Relaxed structures: P4/mbm Ta3B2(100) on Fm-3m Cu(100)

4 cells of Ta3B2(100) on 13 of Cu(100), with [012] along [015]; the film is strained by +4.3% and −1.9% in the plane and −0.2% along its normal. The learned potential PET-MAD placed the film on the substrate, for up to three pairs of terminations. DFT then relaxed up to 6 Å on each side of the interface, with the rest of the substrate held and the rest of the film rigid, and the same atoms of each slab alone.

The interface (32 B, 91 Cu and 48 Ta atoms), relaxed in r2SCAN+rVV10:
171
Lattice="-7.5718 -5.0479 0 5.0479 -7.5718 0 0 0 38.4" pbc="T T F"
Cu -2.524 -10.097 7.549
Cu 0 -10.097 7.549
Cu -5.048 -7.573 7.549
Cu -2.524 -7.573 7.549
Cu 0 -7.573 7.549
Cu 2.524 -7.573 7.549
Cu -5.048 -5.049 7.549
Cu -2.524 -5.049 7.549
Cu 0 -5.049 7.549
Cu 2.524 -5.049 7.549
Cu -2.524 -2.525 7.549
Cu 0 -2.525 7.549
Cu 0 -0.001 7.549
Cu -1.263 -11.359 9.267
Cu -3.787 -8.835 9.267
Cu -1.263 -8.835 9.267
Cu 1.261 -8.835 9.267
Cu -6.31 -6.311 9.267
Cu -3.787 -6.311 9.267
Cu -1.263 -6.311 9.267
Cu 1.261 -6.311 9.267
Cu 3.785 -6.311 9.267
Cu -3.787 -3.787 9.267
Cu -1.263 -3.787 9.267
Cu 1.261 -3.787 9.267
Cu -1.263 -1.263 9.267
Cu -2.523 -10.095 11.045
Cu 0.001 -10.095 11.045
Cu -5.047 -7.571 11.045
Cu -2.523 -7.571 11.045
Cu 0.001 -7.571 11.045
Cu 2.525 -7.571 11.045
Cu -7.571 -5.047 11.045
Cu -5.047 -5.047 11.045
Cu -2.523 -5.047 11.045
Cu 0.001 -5.047 11.045
Cu 2.525 -5.047 11.045
Cu -2.523 -2.523 11.045
Cu 0.001 -2.523 11.045
Cu -1.262 -11.358 12.799
Cu -3.786 -8.834 12.799
Cu -1.262 -8.834 12.799
Cu 1.262 -8.834 12.799
Cu -6.31 -6.31 12.799
Cu -3.786 -6.31 12.799
Cu -1.262 -6.31 12.799
Cu 1.262 -6.31 12.799
Cu 3.786 -6.31 12.799
Cu -3.786 -3.786 12.799
Cu -1.262 -3.786 12.799
Cu 1.262 -3.786 12.799
Cu -1.262 -1.262 12.799
Cu -2.446 -10.144 14.446
Cu 2.496 -7.553 14.529
Cu -5.055 -7.541 14.501
Cu -2.583 -5.096 14.49
Cu -2.522 -2.509 14.528
Cu 0.006 -10.066 14.566
Cu -2.547 -7.698 14.64
Cu -5.132 -5.028 14.561
Cu 0.019 -5.046 14.612
Cu 2.524 -4.98 14.618
Cu 0.012 -7.564 14.687
Cu 5.019 -7.544 14.674
Cu 0.065 -2.494 14.77
Cu -3.872 -6.339 16.238
Cu -1.482 -3.848 16.202
Cu -1.436 -6.317 16.285
Cu -3.892 -3.891 16.326
Cu -1.219 -11.104 16.419
Cu -3.409 -9.752 16.444
Cu 1.303 -9.027 16.361
Cu -1.392 -1.071 16.374
Cu -1.183 -8.793 16.642
Cu 2.394 -6.374 16.591
Cu -5.329 -8.292 16.723
Cu -6.237 -5.851 16.721
Cu 0.519 -4.879 17.073
Cu 0.351 -7.223 17.415
Cu -0.007 -2.571 17.435
Cu -3.043 -11.81 17.701
Cu -3.072 -7.962 17.922
Cu -2.56 -5.172 18.03
Cu -2.553 -2.711 18.124
Cu 3.07 -4.872 18.549
Cu 2.523 -7.843 18.577
Cu -4.593 -6.296 18.584
Cu -4.929 -3.981 18.577
Cu 0.433 -9.097 18.977
Cu 1.623 -3.037 19.103
Cu 1.065 -5.919 19.189
Ta -1.934 -10.144 19.413
Ta -1.313 -7.061 19.5
Ta -0.729 -4.012 19.538
Ta 0.073 -0.91 19.471
B 1.127 -7.616 20.395
B -4.647 -3.099 20.419
B -5.305 -6.38 20.465
B 1.761 -4.503 20.495
Ta -3.655 -8.284 20.695
Ta 3.369 -6.424 20.723
Ta -3.05 -5.122 20.698
Ta -2.359 -1.977 20.735
Ta -0.573 -8.871 21.593
Ta 0.056 -5.763 21.648
Ta -6.239 -4.471 21.556
Ta 0.682 -2.636 21.634
B -2.63 -10.12 21.94
B -2.027 -6.963 21.939
B -1.388 -3.835 21.955
B -0.721 -0.68 21.961
Ta 1.861 -7.749 22.674
Ta -4.47 -6.486 22.666
Ta 2.494 -4.607 22.69
Ta -3.843 -3.327 22.652
B -1.28 -10.398 23.343
B 0.617 -0.935 23.35
B -0.65 -7.252 23.376
B -0.02 -4.104 23.386
Ta -2.751 -8.465 23.764
Ta 4.205 -6.578 23.764
Ta -2.129 -5.316 23.771
Ta -1.491 -2.163 23.771
Ta -5.274 -4.682 24.644
Ta 0.408 -9.103 24.651
Ta 1.04 -5.952 24.664
Ta 1.67 -2.79 24.658
B 2.51 -7.882 25.076
B -3.8 -6.62 25.076
B 3.141 -4.727 25.076
B -3.169 -3.465 25.076
Ta -1.949 -10.271 25.753
Ta -1.318 -7.116 25.753
Ta -0.687 -3.961 25.753
Ta -0.056 -0.806 25.753
B 1.158 -7.611 26.41
B -5.152 -6.349 26.41
B 1.789 -4.456 26.41
B -4.521 -3.194 26.41
Ta -3.651 -8.29 26.846
Ta 3.289 -6.397 26.846
Ta -3.02 -5.135 26.846
Ta -2.389 -1.98 26.846
Ta -0.53 -8.915 27.726
Ta 0.101 -5.76 27.726
Ta -6.209 -4.498 27.726
Ta 0.732 -2.605 27.726
B -2.619 -10.138 28.204
B -1.988 -6.983 28.204
B -1.357 -3.829 28.204
B -0.726 -0.673 28.204
Ta 1.831 -7.746 28.771
Ta -4.479 -6.484 28.771
Ta 2.462 -4.59 28.771
Ta -3.848 -3.329 28.771
B -1.221 -10.418 29.494
B -0.59 -7.263 29.494
B -6.9 -6.001 29.494
B 0.041 -4.108 29.494
Ta -2.735 -8.473 29.986
Ta 4.206 -6.581 29.986
Ta -2.104 -5.319 29.986
Ta -1.473 -2.164 29.986
Ta 0.515 -9.119 30.732
Ta 1.146 -5.964 30.732
Ta -5.164 -4.702 30.732
Ta 1.777 -2.809 30.732
B 2.457 -7.871 30.926
B -3.853 -6.609 30.926
B 3.088 -4.716 30.926
B -3.222 -3.454 30.926

The strained slab of P4/mbm Ta3B2(100) alone (32 B and 48 Ta atoms), relaxed in r2SCAN+rVV10:
80
Lattice="-7.5718 -5.0479 0 5.0479 -7.5718 0 0 0 25.6" pbc="T T F"
Ta 0.062 -0.833 7.15
Ta -1.835 -10.296 7.151
Ta -1.201 -7.143 7.15
Ta -0.574 -3.986 7.151
B 1.02 -7.586 7.939
B -5.29 -6.324 7.939
B 1.65 -4.432 7.939
B -4.66 -3.169 7.939
Ta -3.718 -8.279 8.153
Ta 3.223 -6.387 8.153
Ta -3.087 -5.125 8.153
Ta -2.456 -1.969 8.153
Ta -0.592 -8.905 9.12
Ta 0.039 -5.749 9.12
Ta -6.271 -4.487 9.12
Ta 0.67 -2.595 9.12
B -2.691 -10.125 9.424
B -2.059 -6.971 9.424
B -1.429 -3.815 9.424
B -0.797 -0.661 9.424
Ta 1.844 -7.751 10.165
Ta -4.466 -6.489 10.165
Ta 2.475 -4.596 10.165
Ta -3.835 -3.334 10.165
B -1.296 -10.404 10.895
B -0.665 -7.249 10.895
B -0.034 -4.094 10.895
B 0.597 -0.939 10.895
Ta -2.768 -8.469 11.257
Ta 4.172 -6.576 11.257
Ta -2.137 -5.314 11.257
Ta -1.506 -2.159 11.257
Ta 0.39 -9.101 12.155
Ta 1.021 -5.946 12.155
Ta -5.289 -4.684 12.155
Ta 1.652 -2.791 12.155
B 2.486 -7.88 12.581
B -3.824 -6.618 12.581
B 3.117 -4.725 12.581
B -3.193 -3.463 12.581
Ta -1.973 -10.268 13.258
Ta -1.342 -7.114 13.258
Ta -0.711 -3.959 13.258
Ta -0.08 -0.804 13.258
B 1.134 -7.609 13.915
B -5.176 -6.347 13.915
B 1.765 -4.454 13.915
B -4.545 -3.192 13.915
Ta -3.675 -8.288 14.351
Ta 3.265 -6.395 14.351
Ta -3.044 -5.133 14.351
Ta -2.413 -1.978 14.351
Ta -0.554 -8.912 15.232
Ta 0.077 -5.758 15.232
Ta -6.233 -4.496 15.232
Ta 0.708 -2.603 15.232
B -2.643 -10.136 15.709
B -2.012 -6.981 15.709
B -1.381 -3.826 15.709
B -0.75 -0.671 15.709
Ta 1.807 -7.743 16.276
Ta -4.503 -6.481 16.276
Ta 2.438 -4.588 16.276
Ta -3.872 -3.326 16.276
B -1.245 -10.416 16.999
B -0.614 -7.261 16.999
B -6.924 -5.999 16.999
B 0.017 -4.106 16.999
Ta -2.759 -8.471 17.491
Ta 4.182 -6.578 17.491
Ta -2.128 -5.316 17.491
Ta -1.497 -2.162 17.491
Ta 0.491 -9.117 18.237
Ta 1.122 -5.962 18.237
Ta -5.188 -4.7 18.237
Ta 1.753 -2.807 18.237
B 2.433 -7.869 18.431
B -3.877 -6.606 18.431
B 3.064 -4.714 18.431
B -3.246 -3.452 18.431

The interface (32 B, 91 Cu and 48 Ta atoms), relaxed in r2SCAN+rVV10:
171
Lattice="-7.5718 -5.0479 0 5.0479 -7.5718 0 0 0 38.4" pbc="T T F"
Cu -2.524 -10.097 7.497
Cu 0 -10.097 7.497
Cu -5.048 -7.573 7.497
Cu -2.524 -7.573 7.497
Cu 0 -7.573 7.497
Cu 2.524 -7.573 7.497
Cu -5.048 -5.049 7.497
Cu -2.524 -5.049 7.497
Cu 0 -5.049 7.497
Cu 2.524 -5.049 7.497
Cu -2.524 -2.525 7.497
Cu 0 -2.525 7.497
Cu 0 -0.001 7.497
Cu -1.263 -11.359 9.215
Cu -3.787 -8.835 9.215
Cu -1.263 -8.835 9.215
Cu 1.261 -8.835 9.215
Cu -6.31 -6.311 9.215
Cu -3.787 -6.311 9.215
Cu -1.263 -6.311 9.215
Cu 1.261 -6.311 9.215
Cu 3.785 -6.311 9.215
Cu -3.787 -3.787 9.215
Cu -1.263 -3.787 9.215
Cu 1.261 -3.787 9.215
Cu -1.263 -1.263 9.215
Cu -2.523 -10.095 10.993
Cu 0.001 -10.095 10.993
Cu -5.047 -7.571 10.993
Cu -2.523 -7.571 10.993
Cu 0.001 -7.571 10.993
Cu 2.525 -7.571 10.993
Cu -7.571 -5.047 10.993
Cu -5.047 -5.047 10.993
Cu -2.523 -5.047 10.993
Cu 0.001 -5.047 10.993
Cu 2.525 -5.047 10.993
Cu -2.523 -2.523 10.993
Cu 0.001 -2.523 10.993
Cu -1.262 -11.358 12.747
Cu -3.786 -8.834 12.747
Cu -1.262 -8.834 12.747
Cu 1.262 -8.834 12.747
Cu -6.31 -6.31 12.747
Cu -3.786 -6.31 12.747
Cu -1.262 -6.31 12.747
Cu 1.262 -6.31 12.747
Cu 3.786 -6.31 12.747
Cu -3.786 -3.786 12.747
Cu -1.262 -3.786 12.747
Cu 1.262 -3.786 12.747
Cu -1.262 -1.262 12.747
Cu 0.086 -10.083 14.439
Cu -2.527 -10.127 14.52
Cu -5.14 -7.565 14.508
Cu 2.562 -7.598 14.532
Cu -2.516 -7.532 14.502
Cu 0.062 -7.481 14.456
Cu -5.04 -5.061 14.463
Cu 2.47 -5.098 14.494
Cu -2.487 -4.982 14.545
Cu -0.018 -4.982 14.547
Cu -2.449 -2.502 14.602
Cu -0.032 -2.527 14.643
Cu -0.007 -0.064 14.585
Cu -1.106 -11.363 16.127
Cu -3.911 -8.848 16.076
Cu -1.063 -8.757 16.051
Cu -3.818 -6.246 16.154
Cu 1.3 -8.764 16.274
Cu 3.711 -6.397 16.32
Cu 1.241 -6.301 16.313
Cu -1.189 -6.196 16.317
Cu -3.787 -3.722 16.271
Cu -6.26 -6.312 16.431
Cu 1.2 -3.855 16.404
Cu -1.236 -1.272 16.642
Cu -1.326 -3.807 16.722
Cu -2.394 -9.948 17.464
Cu -2.471 -7.607 17.586
Cu -2.223 -12.232 17.991
Cu -4.768 -7.691 18.011
Cu -3.333 -5.096 18.213
Cu 2.627 -5.06 18.175
Cu 0.243 -2.594 18.238
Cu -2.956 -2.42 18.174
Cu 2.114 -7.472 18.263
Cu -0.211 -8.388 18.416
Cu 0.121 -5.531 18.377
Cu -0.22 -10.826 18.992
Cu -5.769 -6.023 19.264
Ta -1.518 -3.803 19.833
Ta -1.014 -0.686 19.84
Ta -2.854 -10.026 19.864
Ta -2.176 -6.861 19.907
B -1.595 -11.961 20.255
B -0.917 -8.803 20.348
B 0.34 -2.496 20.343
B -0.287 -5.654 20.398
Ta 1.568 -9.293 20.676
Ta -4.698 -8.07 20.697
Ta 2.205 -6.155 20.656
Ta -4.015 -4.86 20.783
B -2.875 -11.717 21.525
B -2.22 -8.534 21.584
B -1.574 -5.377 21.622
B -0.969 -2.25 21.581
Ta -0.693 -10.501 21.944
Ta -0.058 -7.339 21.973
Ta -6.37 -6.064 21.959
Ta 0.584 -4.169 21.964
Ta -3.887 -9.853 22.787
Ta 3.049 -7.955 22.789
Ta -3.248 -6.696 22.811
Ta -2.615 -3.534 22.811
B 0.992 -9.191 23.202
B -5.312 -7.915 23.201
B 1.624 -6.028 23.205
B -4.691 -4.766 23.209
Ta -2.15 -11.836 23.911
Ta -1.514 -8.689 23.919
Ta -0.878 -5.528 23.93
Ta -0.251 -2.37 23.92
B -3.981 -8.192 24.564
B 2.96 -6.296 24.557
B -3.346 -5.032 24.573
B -2.719 -1.874 24.565
Ta 0.224 -10.669 24.995
Ta 0.855 -7.514 24.995
Ta -5.455 -6.252 24.995
Ta 1.486 -4.359 24.995
Ta -2.932 -10.039 25.895
Ta 4.009 -8.146 25.895
Ta -2.301 -6.884 25.895
Ta -1.67 -3.729 25.895
B -0.826 -8.82 26.311
B -0.195 -5.665 26.311
B -6.505 -4.403 26.311
B 0.436 -2.51 26.311
Ta 1.647 -9.315 26.964
Ta -4.663 -8.053 26.964
Ta 2.278 -6.16 26.964
Ta -4.032 -4.898 26.964
B -2.799 -11.707 27.664
B -2.168 -8.552 27.664
B -1.537 -5.397 27.664
B -0.906 -2.242 27.664
Ta -0.717 -10.482 28.079
Ta -0.086 -7.327 28.079
Ta -6.396 -6.066 28.079
Ta 0.545 -4.173 28.079
Ta -3.847 -9.857 28.933
Ta 3.094 -7.964 28.933
Ta -3.216 -6.703 28.933
Ta -2.585 -3.548 28.933
B 0.89 -9.164 29.297
B -5.419 -7.902 29.297
B 1.521 -6.009 29.297
B -4.788 -4.747 29.297
Ta -2.134 -11.841 30.175
Ta -1.503 -8.686 30.175
Ta -0.872 -5.531 30.175
Ta -0.241 -2.376 30.175
B 2.2 -9.426 30.504
B -4.11 -8.164 30.504
B 2.83 -6.271 30.504
B -3.479 -5.009 30.504
Ta 1.012 -7.548 30.967
Ta -5.298 -6.286 30.967
Ta 1.643 -4.393 30.967
Ta -4.667 -3.131 30.967

The strained slab of P4/mbm Ta3B2(100) alone (32 B and 48 Ta atoms), relaxed in r2SCAN+rVV10:
80
Lattice="-7.5718 -5.0479 0 5.0479 -7.5718 0 0 0 25.6" pbc="T T F"
Ta -2.788 -10.002 7.271
Ta 4.152 -8.11 7.271
Ta -2.157 -6.848 7.271
Ta -1.526 -3.693 7.271
B -1.602 -11.88 7.722
B -0.971 -8.725 7.722
B -0.34 -5.57 7.722
B 0.291 -2.416 7.722
Ta 1.648 -9.249 8.07
Ta -4.661 -7.987 8.07
Ta 2.279 -6.094 8.07
Ta -4.03 -4.832 8.07
B -2.879 -11.625 8.958
B -2.248 -8.47 8.958
B -1.617 -5.315 8.958
B -0.986 -2.16 8.958
Ta -0.641 -10.432 9.298
Ta -0.01 -7.277 9.298
Ta -6.319 -6.015 9.298
Ta 0.621 -4.122 9.298
Ta -3.856 -9.789 10.158
Ta 3.085 -7.896 10.158
Ta -3.225 -6.634 10.158
Ta -2.594 -3.479 10.158
B 1.029 -9.125 10.563
B -5.281 -7.863 10.563
B 1.66 -5.97 10.563
B -4.65 -4.708 10.563
Ta -2.102 -11.78 11.273
Ta -1.471 -8.625 11.273
Ta -0.84 -5.471 11.273
Ta -0.209 -2.316 11.273
B -3.946 -8.13 11.932
B 2.994 -6.237 11.932
B -3.315 -4.976 11.932
B -2.684 -1.821 11.932
Ta 0.256 -10.611 12.352
Ta 0.887 -7.456 12.352
Ta -5.423 -6.194 12.352
Ta 1.518 -4.301 12.352
Ta -2.899 -9.981 13.251
Ta 4.042 -8.088 13.251
Ta -2.268 -6.826 13.251
Ta -1.637 -3.671 13.251
B -0.794 -8.761 13.667
B -0.163 -5.607 13.667
B -6.473 -4.345 13.667
B 0.468 -2.452 13.667
Ta 1.68 -9.256 14.32
Ta -4.63 -7.994 14.32
Ta 2.311 -6.101 14.32
Ta -3.999 -4.839 14.32
B -2.767 -11.648 15.021
B -2.136 -8.493 15.021
B -1.505 -5.339 15.021
B -0.874 -2.184 15.021
Ta -0.685 -10.424 15.435
Ta -0.054 -7.269 15.435
Ta -6.364 -6.007 15.435
Ta 0.577 -4.114 15.435
Ta -3.815 -9.799 16.29
Ta 3.126 -7.906 16.29
Ta -3.184 -6.644 16.29
Ta -2.553 -3.489 16.29
B 0.923 -9.106 16.653
B -5.387 -7.844 16.653
B 1.554 -5.951 16.653
B -4.756 -4.689 16.653
Ta -2.101 -11.782 17.532
Ta -1.47 -8.627 17.532
Ta -0.839 -5.472 17.532
Ta -0.208 -2.317 17.532
B 2.232 -9.368 17.861
B -4.078 -8.106 17.861
B 2.863 -6.213 17.861
B -3.447 -4.951 17.861
Ta 0.413 -10.645 18.324
Ta 1.044 -7.49 18.324
Ta -5.266 -6.228 18.324
Ta 1.675 -4.335 18.324

The interface (32 B, 91 Cu and 48 Ta atoms), relaxed in r2SCAN+rVV10:
171
Lattice="-7.5718 -5.0479 0 5.0479 -7.5718 0 0 0 38.4" pbc="T T F"
Cu -2.524 -10.097 7.422
Cu 0 -10.097 7.422
Cu -5.048 -7.573 7.422
Cu -2.524 -7.573 7.422
Cu 0 -7.573 7.422
Cu 2.524 -7.573 7.422
Cu -5.048 -5.049 7.422
Cu -2.524 -5.049 7.422
Cu 0 -5.049 7.422
Cu 2.524 -5.049 7.422
Cu -2.524 -2.525 7.422
Cu 0 -2.525 7.422
Cu 0 -0.001 7.422
Cu -1.263 -11.359 9.14
Cu -3.787 -8.835 9.14
Cu -1.263 -8.835 9.14
Cu 1.261 -8.835 9.14
Cu -6.31 -6.311 9.14
Cu -3.787 -6.311 9.14
Cu -1.263 -6.311 9.14
Cu 1.261 -6.311 9.14
Cu 3.785 -6.311 9.14
Cu -3.787 -3.787 9.14
Cu -1.263 -3.787 9.14
Cu 1.261 -3.787 9.14
Cu -1.263 -1.263 9.14
Cu -2.523 -10.095 10.918
Cu 0.001 -10.095 10.918
Cu -5.047 -7.571 10.918
Cu -2.523 -7.571 10.918
Cu 0.001 -7.571 10.918
Cu 2.525 -7.571 10.918
Cu -7.571 -5.047 10.918
Cu -5.047 -5.047 10.918
Cu -2.523 -5.047 10.918
Cu 0.001 -5.047 10.918
Cu 2.525 -5.047 10.918
Cu -2.523 -2.523 10.918
Cu 0.001 -2.523 10.918
Cu -1.262 -11.358 12.672
Cu -3.786 -8.834 12.672
Cu -1.262 -8.834 12.672
Cu 1.262 -8.834 12.672
Cu -6.31 -6.31 12.672
Cu -3.786 -6.31 12.672
Cu -1.262 -6.31 12.672
Cu 1.262 -6.31 12.672
Cu 3.786 -6.31 12.672
Cu -3.786 -3.786 12.672
Cu -1.262 -3.786 12.672
Cu 1.262 -3.786 12.672
Cu -1.262 -1.262 12.672
Cu 0.052 -10.073 14.402
Cu -5.08 -7.588 14.422
Cu -2.537 -7.564 14.429
Cu 2.518 -7.563 14.449
Cu 0.004 -7.519 14.423
Cu -5.006 -5.064 14.384
Cu 2.464 -5.086 14.439
Cu -2.534 -10.144 14.456
Cu 5.037 -7.574 14.452
Cu -2.496 -5.027 14.472
Cu -0.016 -5.027 14.473
Cu -2.485 -2.524 14.478
Cu -0.001 -2.542 14.46
Cu -1.078 -11.422 16.082
Cu -3.872 -8.899 16.062
Cu -1.208 -8.822 16.091
Cu 1.258 -8.74 16.183
Cu -6.292 -6.326 16.169
Cu -3.834 -6.294 16.172
Cu -1.318 -6.327 16.247
Cu -3.727 -3.737 16.221
Cu -1.225 -1.251 16.214
Cu 3.624 -6.358 16.308
Cu 1.148 -6.228 16.309
Cu 1.26 -3.759 16.327
Cu -1.159 -3.823 16.363
Cu -2.307 -10.244 17.598
Cu -2.807 -7.902 17.846
Cu -7.446 -5.069 17.832
Cu -2.574 -5.124 17.929
Cu -2.421 -2.388 17.872
Cu 0.176 -9.895 18.143
Cu -0.381 -7.607 18.07
Cu -5.132 -7.208 18.083
Cu 2.095 -7.482 18.181
Cu -5.104 -4.746 18.216
Cu 2.632 -4.721 18.172
Cu 0.115 -2.573 18.309
Cu 0.094 -5.266 18.499
B 1.833 -9.284 19.626
B -4.247 -8.109 19.631
B 2.569 -6.128 19.674
B -3.709 -4.907 19.693
Ta -2.85 -9.981 19.971
Ta 3.97 -8.156 19.956
Ta -2.166 -6.767 19.983
Ta -1.63 -3.693 19.979
Ta 0.741 -7.413 20.684
Ta -5.521 -6.176 20.692
Ta 1.434 -4.228 20.687
Ta 0.136 -10.629 20.751
B -1.932 -11.837 21.232
B -0.031 -2.347 21.232
B -1.287 -8.665 21.265
B -0.634 -5.485 21.262
Ta -3.711 -8.167 21.874
Ta 3.221 -6.282 21.866
Ta -3.103 -5.016 21.902
Ta -2.491 -1.861 21.867
B 0.082 -8.934 22.498
B 0.731 -5.766 22.491
B -5.608 -4.532 22.515
B 1.349 -2.616 22.5
Ta -1.996 -10.164 22.991
Ta -1.364 -7.004 22.992
Ta -0.728 -3.844 22.982
Ta -0.111 -0.699 22.982
Ta 1.749 -7.621 23.822
Ta -4.551 -6.372 23.833
Ta 2.389 -4.47 23.826
Ta -3.925 -3.209 23.836
B -3.059 -8.305 24.272
B 3.875 -6.414 24.267
B -2.431 -5.146 24.278
B -1.806 -1.994 24.268
Ta -0.577 -8.802 24.95
Ta 0.054 -5.647 24.95
Ta -6.255 -4.385 24.95
Ta 0.685 -2.492 24.95
B 1.909 -9.296 25.627
B -4.401 -8.034 25.627
B 2.54 -6.141 25.627
B -3.77 -4.879 25.627
Ta -2.928 -9.971 26.032
Ta 4.013 -8.079 26.032
Ta -2.297 -6.816 26.032
Ta -1.666 -3.662 26.032
Ta 0.228 -10.603 26.935
Ta 0.859 -7.448 26.935
Ta -5.451 -6.186 26.935
Ta 1.49 -4.293 26.935
B -1.873 -11.824 27.318
B -1.241 -8.669 27.318
B -0.61 -5.514 27.318
B 0.021 -2.359 27.318
Ta -3.749 -8.167 28.027
Ta 3.192 -6.274 28.027
Ta -3.118 -5.012 28.027
Ta -2.487 -1.857 28.027
B 0.145 -8.947 28.751
B 0.777 -5.792 28.751
B -5.533 -4.53 28.751
B 1.408 -2.637 28.751
Ta -1.951 -10.168 29.082
Ta -1.32 -7.013 29.082
Ta -0.689 -3.858 29.082
Ta -0.058 -0.703 29.082
Ta 1.801 -7.637 30.007
Ta -4.509 -6.375 30.007
Ta 2.432 -4.482 30.007
Ta -3.878 -3.22 30.007
B -2.956 -8.326 30.213
B 3.985 -6.433 30.213
B -2.325 -5.171 30.213
B -1.694 -2.016 30.213
Ta -0.711 -8.779 31.036
Ta -0.08 -5.624 31.036
Ta -6.39 -4.362 31.036
Ta 0.551 -2.469 31.036

The strained slab of P4/mbm Ta3B2(100) alone (32 B and 48 Ta atoms), relaxed in r2SCAN+rVV10:
80
Lattice="-7.5718 -5.0479 0 5.0479 -7.5718 0 0 0 25.6" pbc="T T F"
B 1.906 -9.292 7.118
B -4.404 -8.03 7.118
B 2.537 -6.138 7.118
B -3.773 -4.876 7.118
Ta -3.098 -9.932 7.356
Ta 3.842 -8.039 7.356
Ta -2.467 -6.777 7.356
Ta -1.836 -3.622 7.356
Ta 0.188 -10.589 8.103
Ta 0.819 -7.435 8.103
Ta -5.49 -6.173 8.103
Ta 1.45 -4.28 8.103
B -1.937 -11.805 8.556
B -1.306 -8.65 8.556
B -0.675 -5.495 8.556
B -0.044 -2.34 8.556
Ta -3.731 -8.165 9.306
Ta 3.21 -6.272 9.306
Ta -3.1 -5.01 9.306
Ta -2.469 -1.855 9.306
B 0.088 -8.929 9.88
B 0.719 -5.774 9.88
B -5.591 -4.512 9.88
B 1.35 -2.619 9.88
Ta -1.975 -10.157 10.356
Ta -1.344 -7.002 10.356
Ta -0.713 -3.847 10.356
Ta -0.082 -0.692 10.356
Ta 1.753 -7.621 11.239
Ta -4.557 -6.359 11.239
Ta 2.384 -4.466 11.239
Ta -3.926 -3.204 11.239
B -3.052 -8.301 11.673
B 3.889 -6.408 11.673
B -2.421 -5.146 11.673
B -1.79 -1.991 11.673
Ta -0.576 -8.797 12.344
Ta 0.055 -5.642 12.344
Ta -6.255 -4.38 12.344
Ta 0.686 -2.487 12.344
B 1.909 -9.291 13.021
B -4.4 -8.029 13.021
B 2.54 -6.136 13.021
B -3.769 -4.874 13.021
Ta -2.927 -9.966 13.425
Ta 4.013 -8.073 13.425
Ta -2.296 -6.812 13.425
Ta -1.665 -3.657 13.425
Ta 0.229 -10.598 14.328
Ta 0.86 -7.443 14.328
Ta -5.45 -6.181 14.328
Ta 1.491 -4.288 14.328
B -1.872 -11.819 14.712
B -1.241 -8.664 14.712
B -0.61 -5.509 14.712
B 0.021 -2.354 14.712
Ta -3.748 -8.162 15.42
Ta 3.192 -6.269 15.42
Ta -3.117 -5.007 15.42
Ta -2.486 -1.852 15.42
B 0.146 -8.942 16.145
B 0.777 -5.787 16.145
B -5.532 -4.525 16.145
B 1.408 -2.632 16.145
Ta -1.95 -10.163 16.475
Ta -1.319 -7.008 16.475
Ta -0.688 -3.853 16.475
Ta -0.057 -0.698 16.475
Ta 1.802 -7.632 17.401
Ta -4.508 -6.37 17.401
Ta 2.433 -4.477 17.401
Ta -3.877 -3.215 17.401
B -2.955 -8.321 17.606
B 3.986 -6.428 17.606
B -2.324 -5.166 17.606
B -1.693 -2.011 17.606
Ta -0.71 -8.774 18.429
Ta -0.079 -5.619 18.429
Ta -6.389 -4.357 18.429
Ta 0.552 -2.464 18.429
